Relaxed crystal structures

CaNi3In2 (P6/mmm), relaxed in r2SCAN:
{"group": "P6/mmm", "cell": {"a": 9.334, "c": 4.147}, "sites": [["Ca", "1a", 0, 0, 0], ["Ca", "2d", "1/3", "2/3", 0.5], ["Ni", "6l", 0.1836, 0.3672, 0], ["Ni", "3f", 0.5, 0, 0], ["In", "6k", 0.322, 0, 0.5]]}

CaNi2Cd2Zn (P6/mmm), relaxed in r2SCAN:
{"group": "P6/mmm", "cell": {"a": 9.201, "c": 4.356}, "sites": [["Ca", "1a", 0, 0, 0], ["Ca", "2d", "1/3", "2/3", 0.5], ["Ni", "6l", 0.1877, 0.3754, 0], ["Zn", "3f", 0.5, 0, 0], ["Cd", "6k", 0.3042, 0, 0.5]]}

CaNi3ZnIn (P-62m), relaxed in r2SCAN:
{"group": "P-62m", "cell": {"a": 9.114, "c": 4.004}, "sites": [["Ca", "1a", 0, 0, 0], ["Ca", "2d", "1/3", "2/3", 0.5], ["Ni", "6j", 0.3668, 0.1985, 0], ["Ni", "3f", 0.4956, 0, 0], ["In", "3g", 0.3071, 0, 0.5], ["Zn", "3g", 0.6696, 0, 0.5]]}

Ca3Ni9Zn4In2 (Cmmm), relaxed in r2SCAN:
{"group": "Cmmm", "cell": {"a": 8.845, "b": 15.957, "c": 3.966}, "sites": [["Ca", "2a", 0, 0, 0], ["Ca", "4j", 0, 0.3289, 0.5], ["Ni", "8p", 0.2668, 0.0997, 0], ["Ni", "4i", 0, 0.1816, 0], ["Ni", "2b", 0.5, 0, 0], ["Ni", "4e", 0.25, 0.25, 0], ["In", "4h", 0.3105, 0, 0.5], ["Zn", "8q", 0.1542, 0.1614, 0.5]]}

Ca3Ni9Zn4Al2 (Cmmm), relaxed in r2SCAN:
{"group": "Cmmm", "cell": {"a": 8.904, "b": 15.465, "c": 3.846}, "sites": [["Ca", "2a", 0, 0, 0], ["Ca", "4j", 0, 0.3283, 0.5], ["Ni", "8p", 0.2725, 0.0902, 0], ["Ni", "4i", 0, 0.1807, 0], ["Ni", "2b", 0.5, 0, 0], ["Ni", "4e", 0.25, 0.25, 0], ["Al", "4h", 0.3216, 0, 0.5], ["Zn", "8q", 0.1573, 0.1559, 0.5]]}

CaNi2CuIn2 (P6/mmm), relaxed in r2SCAN:
{"group": "P6/mmm", "cell": {"a": 9.352, "c": 4.219}, "sites": [["Ca", "1a", 0, 0, 0], ["Ca", "2d", "1/3", "2/3", 0.5], ["Ni", "6l", 0.1813, 0.3626, 0], ["Cu", "3f", 0.5, 0, 0], ["In", "6k", 0.3176, 0, 0.5]]}

CaNi3Al2 (P6/mmm), relaxed in r2SCAN:
{"group": "P6/mmm", "cell": {"a": 8.992, "c": 3.832}, "sites": [["Ca", "1a", 0, 0, 0], ["Ca", "2d", "1/3", "2/3", 0.5], ["Ni", "6l", 0.1783, 0.3566, 0], ["Ni", "3f", 0.5, 0, 0], ["Al", "6k", 0.3206, 0, 0.5]]}

CaNi3ZnGe (P-62m), relaxed in r2SCAN:
{"group": "P-62m", "cell": {"a": 8.978, "c": 3.788}, "sites": [["Ca", "1a", 0, 0, 0], ["Ca", "2d", "1/3", "2/3", 0.5], ["Ni", "6j", 0.3545, 0.1747, 0], ["Ni", "3f", 0.5011, 0, 0], ["Ge", "3g", 0.3235, 0, 0.5], ["Zn", "3g", 0.6797, 0, 0.5]]}

Ca3Ni9Zn4In2 (Amm2), relaxed in r2SCAN:
{"group": "Amm2", "cell": {"a": 3.958, "b": 9.143, "c": 15.501}, "sites": [["Ca", "2a", 0, 0, 0], ["Ca", "2b", 0.5, 0, 0.3391], ["Ca", "2b", 0.5, 0, 0.6682], ["Ni", "2a", 0, 0, 0.1903], ["Ni", "2a", 0, 0, 0.8218], ["Ni", "4d", 0, 0.2848, 0.0845], ["Ni", "4d", 0, 0.2704, 0.9104], ["Ni", "2a", 0, 0, 0.4951], ["Ni", "4d", 0, 0.2594, 0.2559], ["In", "4e", 0.5, 0.1655, 0.1589], ["Zn", "4e", 0.5, 0.3198, 0.9968], ["Zn", "4e", 0.5, 0.1548, 0.846]]}
